Relaxed crystal structures

Ba3Bi2O8 (C2/c), no spin, relaxed in r2SCAN:
{"group": "C2/c", "cell": {"a": 10.936, "b": 6.189, "c": 14.682, "beta": 104.5}, "sites": [["Ba", "4e", 0, 0.2032, 0.25], ["Ba", "8f", 0.099, 0.2522, 0.5497], ["Bi", "8f", 0.206, 0.2533, 0.859], ["O", "8f", 0.1087, 0.3134, 0.1026], ["O", "8f", 0.1178, 0.0345, 0.9212], ["O", "8f", 0.1479, 0.1521, 0.7261], ["O", "8f", 0.1527, 0.4538, 0.3916]]}

Ba18Bi11O44(PO4) (P1), relaxed in r2SCAN:
{"group": "P1", "cell": {"a": 10.6, "b": 10.589, "c": 14.622, "alpha": 83.75, "beta": 104.62, "gamma": 118.69}, "sites": [["Ba", "1a", 0.068, 0.135, 0.25], ["Ba", "1a", 0.4028, 0.7983, 0.248], ["Ba", "1a", 0.7349, 0.468, 0.2494], ["Ba", "1a", 0.8961, 0.8352, 0.7498], ["Ba", "1a", 0.2156, 0.4721, 0.7538], ["Ba", "1a", 0.5518, 0.1634, 0.7497], ["Ba", "1a", 0.1665, 0.1449, 0.5614], ["Ba", "1a", 0.4921, 0.8076, 0.5455], ["Ba", "1a", 0.8171, 0.4775, 0.5475], ["Ba", "1a", 0.9807, 0.1457, 0.9454], ["Ba", "1a", 0.2986, 0.831, 0.9442], ["Ba", "1a", 0.6141, 0.466, 0.9473], ["Ba", "1a", 0.8, 0.8124, 0.4456], ["Ba", "1a", 0.122, 0.4655, 0.4457], ["Ba", "1a", 0.4512, 0.1371, 0.4496], ["Ba", "1a", 0.0038, 0.815, 0.0475], ["Ba", "1a", 0.335, 0.4858, 0.0533], ["Ba", "1a", 0.6665, 0.1399, 0.0479], ["P", "1a", 0.2683, 0.1318, 0.8581], ["Bi", "1a", 0.59, 0.7972, 0.8518], ["Bi", "1a", 0.9247, 0.4699, 0.8544], ["Bi", "1a", 0.852, 0.1456, 0.6378], ["Bi", "1a", 0.1983, 0.8026, 0.6431], ["Bi", "1a", 0.5405, 0.4939, 0.647], ["Bi", "1a", 0.7074, 0.8291, 0.1466], ["Bi", "1a", 0.0362, 0.4985, 0.1469], ["Bi", "1a", 0.3741, 0.1616, 0.1511], ["Bi", "1a", 0.0783, 0.799, 0.3469], ["Bi", "1a", 0.4093, 0.4627, 0.3504], ["Bi", "1a", 0.7405, 0.131, 0.3468], ["O", "1a", 0.2381, 0.1036, 0.7508], ["O", "1a", 0.5693, 0.7349, 0.7211], ["O", "1a", 0.9023, 0.411, 0.7228], ["O", "1a", 0.8816, 0.0846, 0.7717], ["O", "1a", 0.2809, 0.7594, 0.7746], ["O", "1a", 0.647, 0.4667, 0.7764], ["O", "1a", 0.7289, 0.9076, 0.2734], ["O", "1a", 0.0601, 0.5767, 0.2749], ["O", "1a", 0.3994, 0.2411, 0.2788], ["O", "1a", -0.0364, 0.8286, 0.2191], ["O", "1a", 0.2922, 0.4872, 0.2228], ["O", "1a", 0.622, 0.1537, 0.219], ["O", "1a", 0.4185, 0.133, 0.9063], ["O", "1a", 0.7861, 0.8042, 0.9129], ["O", "1a", 0.1, 0.4361, 0.9148], ["O", "1a", 0.6401, 0.0997, 0.6036], ["O", "1a", -0.0108, 0.7638, 0.6169], ["O", "1a", 0.3246, 0.4317, 0.62], ["O", "1a", 0.5169, 0.8367, 0.085], ["O", "1a", 0.8581, 0.5257, 0.0829], ["O", "1a", 0.1888, 0.1789, 0.093], ["O", "1a", 0.2955, 0.8675, 0.3716], ["O", "1a", 0.627, 0.5348, 0.3738], ["O", "1a", 0.9566, 0.195, 0.3742], ["O", "1a", 0.1436, 0.005, 0.8994], ["O", "1a", 0.4485, 0.6157, 0.9046], ["O", "1a", 0.7661, 0.3087, 0.9096], ["O", "1a", 0.8796, -0.0037, 0.5829], ["O", "1a", 0.2121, 0.6585, 0.5746], ["O", "1a", 0.5382, 0.3303, 0.5852], ["O", "1a", 0.8506, 0.9951, 0.0848], ["O", "1a", 0.1898, 0.6529, 0.0853], ["O", "1a", 0.521, 0.3241, 0.0903], ["O", "1a", 0.0846, 0.9617, 0.4133], ["O", "1a", 0.4044, 0.6222, 0.4118], ["O", "1a", 0.7426, 0.2918, 0.4118], ["O", "1a", 0.2772, 0.277, 0.8766], ["O", "1a", 0.5927, -0.0229, 0.8835], ["O", "1a", -0.0088, 0.6764, 0.8814], ["O", "1a", 0.012, 0.3221, 0.5952], ["O", "1a", 0.3361, -0.0039, 0.602], ["O", "1a", 0.681, 0.6649, 0.5874], ["O", "1a", 0.6351, 0.6206, 0.1251], ["O", "1a", 0.957, 0.2877, 0.1302], ["O", "1a", 0.302, 0.9546, 0.122], ["O", "1a", 0.9363, 0.6307, 0.4081], ["O", "1a", 0.2693, 0.2924, 0.4116], ["O", "1a", 0.6067, 0.9572, 0.4078]]}

Ba3Bi2O8 (C2/c), no spin, relaxed in r2SCAN:
{"group": "C2/c", "cell": {"a": 11.073, "b": 5.964, "c": 14.363, "beta": 102.19}, "sites": [["Ba", "4e", 0, 0.2194, 0.25], ["Ba", "8f", 0.0987, 0.2576, 0.5498], ["Bi", "8f", 0.2178, 0.2442, 0.8488], ["O", "8f", 0.0819, 0.4455, 0.8696], ["O", "8f", 0.102, 0.2489, 0.0893], ["O", "8f", 0.1711, 0.035, 0.4146], ["O", "8f", 0.2019, 0.0827, 0.7209]]}

KBa23Bi15O60(SO4) (R3m), relaxed in r2SCAN:
{"group": "R3m", "cell": {"a": 12.368, "c": 43.283}, "sites": [["Ba", "3a", 0, 0, 0], ["Ba", "3a", 0, 0, 0.4988], ["K", "3a", 0, 0, 0.1029], ["Ba", "3a", 0, 0, 0.6], ["Ba", "3a", 0, 0, 0.3975], ["Ba", "3a", 0, 0, 0.8991], ["Ba", "9b", 0.4967, 0.5033, -0.0014], ["Ba", "9b", 0.4932, 0.5068, 0.4974], ["Ba", "9b", 0.5007, 0.4993, 0.0974], ["Ba", "9b", 0.5007, 0.4993, 0.598], ["Ba", "9b", 0.5098, 0.4902, 0.4001], ["Ba", "9b", 0.5035, 0.4965, 0.8985], ["S", "3a", 0, 0, 0.1993], ["Bi", "3a", 0, 0, 0.7027], ["Bi", "3a", 0, 0, 0.293], ["Bi", "3a", 0, 0, 0.7947], ["Bi", "9b", 0.4997, 0.5003, 0.2015], ["Bi", "9b", 0.4992, 0.5008, 0.701], ["Bi", "9b", 0.5019, 0.4981, 0.2963], ["Bi", "9b", 0.5036, 0.4964, 0.7962], ["O", "3a", 0, 0, 0.1652], ["O", "3a", 0, 0, 0.6567], ["O", "3a", 0, 0, 0.3389], ["O", "3a", 0, 0, 0.8408], ["O", "9b", 0.5124, 0.4876, 0.1561], ["O", "9b", 0.5033, 0.4967, 0.655], ["O", "9b", 0.5161, 0.4839, 0.3416], ["O", "9b", 0.5229, 0.4771, 0.8412], ["O", "9b", 0.9342, 0.0658, 0.2109], ["O", "9b", 0.4126, 0.5874, 0.2177], ["O", "18c", 0.4049, 0.0816, 0.2168], ["O", "9b", 0.9106, 0.0894, 0.7153], ["O", "9b", 0.4127, 0.5873, 0.7178], ["O", "18c", 0.4121, 0.0871, 0.716], ["O", "9b", 0.0879, 0.9121, 0.2779], ["O", "9b", 0.5879, 0.4121, 0.2787], ["O", "18c", 0.5878, 0.9126, 0.2819], ["O", "9b", 0.0875, 0.9125, 0.779], ["O", "9b", 0.589, 0.411, 0.7784], ["O", "18c", 0.5944, 0.919, 0.7836]]}

Ba24Bi15O60(NO4) (R3m), relaxed in r2SCAN:
{"group": "R3m", "cell": {"a": 12.317, "c": 43.285}, "sites": [["Ba", "3a", 0, 0, 0.002], ["Ba", "3a", 0, 0, 0.5028], ["Ba", "3a", 0, 0, 0.1078], ["Ba", "3a", 0, 0, 0.6006], ["Ba", "3a", 0, 0, 0.3999], ["Ba", "3a", 0, 0, 0.9022], ["Ba", "9b", 0.505, 0.495, 0.0018], ["Ba", "9b", 0.5035, 0.4965, 0.5026], ["Ba", "9b", 0.4995, 0.5005, 0.1012], ["Ba", "9b", 0.4983, 0.5017, 0.6026], ["Ba", "9b", 0.502, 0.498, 0.403], ["Ba", "9b", 0.4926, 0.5074, 0.9004], ["N", "3a", 0, 0, 0.2029], ["Bi", "3a", 0, 0, 0.7054], ["Bi", "3a", 0, 0, 0.2971], ["Bi", "3a", 0, 0, 0.7994], ["Bi", "9b", 0.4992, 0.5008, 0.2048], ["Bi", "9b", 0.4967, 0.5033, 0.7051], ["Bi", "9b", 0.4998, 0.5002, 0.2989], ["Bi", "9b", 0.5038, 0.4962, 0.7994], ["O", "3a", 0, 0, 0.1707], ["O", "3a", 0, 0, 0.6594], ["O", "3a", 0, 0, 0.3429], ["O", "3a", 0, 0, 0.8453], ["O", "9b", 0.5032, 0.4968, 0.159], ["O", "9b", 0.4827, 0.5173, 0.6596], ["O", "9b", 0.4943, 0.5057, 0.3448], ["O", "9b", 0.5234, 0.4766, 0.8442], ["O", "9b", 0.9381, 0.0619, 0.2135], ["O", "9b", 0.4121, 0.5879, 0.2206], ["O", "18c", 0.4062, 0.0838, 0.2198], ["O", "9b", 0.9121, 0.0879, 0.7207], ["O", "9b", 0.4108, 0.5892, 0.7231], ["O", "18c", 0.4088, 0.0844, 0.7185], ["O", "9b", 0.0893, 0.9107, 0.2843], ["O", "9b", 0.5879, 0.4121, 0.2833], ["O", "18c", 0.5926, 0.9163, 0.2834], ["O", "9b", 0.0886, 0.9114, 0.7844], ["O", "9b", 0.5881, 0.4119, 0.7802], ["O", "18c", 0.5834, 0.9084, 0.7862]]}

Ba23SrBi15O60(NO4) (R3m), relaxed in r2SCAN:
{"group": "R3m", "cell": {"a": 12.307, "c": 43.132}, "sites": [["Ba", "3a", 0, 0, 0.002], ["Ba", "3a", 0, 0, 0.5026], ["Ba", "3a", 0, 0, 0.1076], ["Ba", "3a", 0, 0, 0.6], ["Sr", "3a", 0, 0, 0.4016], ["Ba", "3a", 0, 0, 0.9024], ["Ba", "9b", 0.5063, 0.4937, 0.0017], ["Ba", "9b", 0.5021, 0.4979, 0.5022], ["Ba", "9b", 0.4996, 0.5004, 0.1008], ["Ba", "9b", 0.4997, 0.5003, 0.6026], ["Ba", "9b", 0.502, 0.498, 0.4026], ["Ba", "9b", 0.4911, 0.5089, 0.9], ["N", "3a", 0, 0, 0.2028], ["Bi", "3a", 0, 0, 0.7051], ["Bi", "3a", 0, 0, 0.3004], ["Bi", "3a", 0, 0, 0.7991], ["Bi", "9b", 0.4993, 0.5007, 0.2046], ["Bi", "9b", 0.4978, 0.5022, 0.7052], ["Bi", "9b", 0.4993, 0.5007, 0.2983], ["Bi", "9b", 0.5049, 0.4951, 0.7986], ["O", "3a", 0, 0, 0.1706], ["O", "3a", 0, 0, 0.6589], ["O", "3a", 0, 0, 0.3464], ["O", "3a", 0, 0, 0.8451], ["O", "9b", 0.5046, 0.4954, 0.1587], ["O", "9b", 0.4835, 0.5165, 0.6595], ["O", "9b", 0.4912, 0.5088, 0.3443], ["O", "9b", 0.5259, 0.4741, 0.8434], ["O", "9b", 0.938, 0.062, 0.2135], ["O", "9b", 0.412, 0.588, 0.2202], ["O", "18c", 0.4056, 0.0835, 0.2197], ["O", "9b", 0.9123, 0.0877, 0.7207], ["O", "9b", 0.4114, 0.5886, 0.7229], ["O", "18c", 0.4083, 0.085, 0.7184], ["O", "9b", 0.0884, 0.9116, 0.2857], ["O", "9b", 0.5879, 0.4121, 0.2835], ["O", "18c", 0.5931, 0.9163, 0.2827], ["O", "9b", 0.0886, 0.9114, 0.7841], ["O", "9b", 0.5888, 0.4112, 0.7784], ["O", "18c", 0.5839, 0.9094, 0.786]]}

RaBa23Bi15O60(NO4) (R3m), relaxed in r2SCAN:
{"group": "R3m", "cell": {"a": 12.325, "c": 43.318}, "sites": [["Ba", "3a", 0, 0, 0.0017], ["Ba", "3a", 0, 0, 0.5027], ["Ra", "3a", 0, 0, 0.1078], ["Ba", "3a", 0, 0, 0.6004], ["Ba", "3a", 0, 0, 0.3998], ["Ba", "3a", 0, 0, 0.9022], ["Ba", "9b", 0.5046, 0.4954, 0.0015], ["Ba", "9b", 0.5027, 0.4973, 0.5024], ["Ba", "9b", 0.4996, 0.5004, 0.101], ["Ba", "9b", 0.4993, 0.5007, 0.6021], ["Ba", "9b", 0.5015, 0.4985, 0.4025], ["Ba", "9b", 0.4925, 0.5075, 0.9003], ["N", "3a", 0, 0, 0.204], ["Bi", "3a", 0, 0, 0.705], ["Bi", "3a", 0, 0, 0.2971], ["Bi", "3a", 0, 0, 0.7992], ["Bi", "9b", 0.4992, 0.5008, 0.2046], ["Bi", "9b", 0.4976, 0.5024, 0.7046], ["Bi", "9b", 0.4996, 0.5004, 0.2985], ["Bi", "9b", 0.5043, 0.4957, 0.7992], ["O", "3a", 0, 0, 0.1719], ["O", "3a", 0, 0, 0.6591], ["O", "3a", 0, 0, 0.3428], ["O", "3a", 0, 0, 0.8451], ["O", "9b", 0.5039, 0.4961, 0.1588], ["O", "9b", 0.4859, 0.5141, 0.659], ["O", "9b", 0.4946, 0.5054, 0.3444], ["O", "9b", 0.5235, 0.4765, 0.844], ["O", "9b", 0.9381, 0.0619, 0.2146], ["O", "9b", 0.4121, 0.5879, 0.2203], ["O", "18c", 0.4063, 0.0838, 0.2196], ["O", "9b", 0.9121, 0.0879, 0.7204], ["O", "9b", 0.4113, 0.5887, 0.722], ["O", "18c", 0.4088, 0.0847, 0.7184], ["O", "9b", 0.0893, 0.9107, 0.2843], ["O", "9b", 0.5878, 0.4122, 0.2832], ["O", "18c", 0.5922, 0.9158, 0.2831], ["O", "9b", 0.0885, 0.9115, 0.7842], ["O", "9b", 0.5886, 0.4114, 0.7801], ["O", "18c", 0.5852, 0.9106, 0.7861]]}

RaBa23Bi15O60(NO4) (R3m), relaxed in PBEsol:
{"group": "R3m", "cell": {"a": 12.244, "c": 42.906}, "sites": [["Ba", "3a", 0, 0, 0.0017], ["Ba", "3a", 0, 0, 0.5031], ["Ra", "3a", 0, 0, 0.1089], ["Ba", "3a", 0, 0, 0.6006], ["Ba", "3a", 0, 0, 0.3995], ["Ba", "3a", 0, 0, 0.9023], ["Ba", "9b", 0.507, 0.493, 0.0018], ["Ba", "9b", 0.5007, 0.4993, 0.5026], ["Ba", "9b", 0.4986, 0.5014, 0.101], ["Ba", "9b", 0.4983, 0.5017, 0.6025], ["Ba", "9b", 0.5022, 0.4978, 0.403], ["Ba", "9b", 0.4918, 0.5082, 0.9005], ["N", "3a", 0, 0, 0.2044], ["Bi", "3a", 0, 0, 0.7056], ["Bi", "3a", 0, 0, 0.297], ["Bi", "3a", 0, 0, 0.799], ["Bi", "9b", 0.4988, 0.5012, 0.2048], ["Bi", "9b", 0.4966, 0.5034, 0.7047], ["Bi", "9b", 0.4998, 0.5002, 0.2988], ["Bi", "9b", 0.5047, 0.4953, 0.7997], ["O", "3a", 0, 0, 0.1721], ["O", "3a", 0, 0, 0.659], ["O", "3a", 0, 0, 0.3432], ["O", "3a", 0, 0, 0.8455], ["O", "9b", 0.505, 0.495, 0.1585], ["O", "9b", 0.4778, 0.5222, 0.659], ["O", "9b", 0.4909, 0.5091, 0.3452], ["O", "9b", 0.5273, 0.4727, 0.8448], ["O", "9b", 0.9377, 0.0623, 0.2151], ["O", "9b", 0.4111, 0.5889, 0.2209], ["O", "18c", 0.4052, 0.0844, 0.2199], ["O", "9b", 0.9114, 0.0886, 0.7213], ["O", "9b", 0.4105, 0.5895, 0.7234], ["O", "18c", 0.4074, 0.0848, 0.718], ["O", "9b", 0.0906, 0.9094, 0.2848], ["O", "9b", 0.5887, 0.4113, 0.283], ["O", "18c", 0.594, 0.9162, 0.2832], ["O", "9b", 0.0895, 0.9105, 0.7841], ["O", "9b", 0.589, 0.411, 0.7796], ["O", "18c", 0.5863, 0.91, 0.7867]]}

Ba3Bi2O8 (R-3m), relaxed in PBEsol:
{"group": "R-3m", "cell": {"a": 6.177, "c": 21.468}, "sites": [["Ba", "3a", 0, 0, 0], ["Ba", "6c", 0, 0, 0.1987], ["Bi", "6c", 0, 0, 0.406], ["O", "6c", 0, 0, 0.3133], ["O", "18h", 0.1562, 0.8438, 0.1026]]}
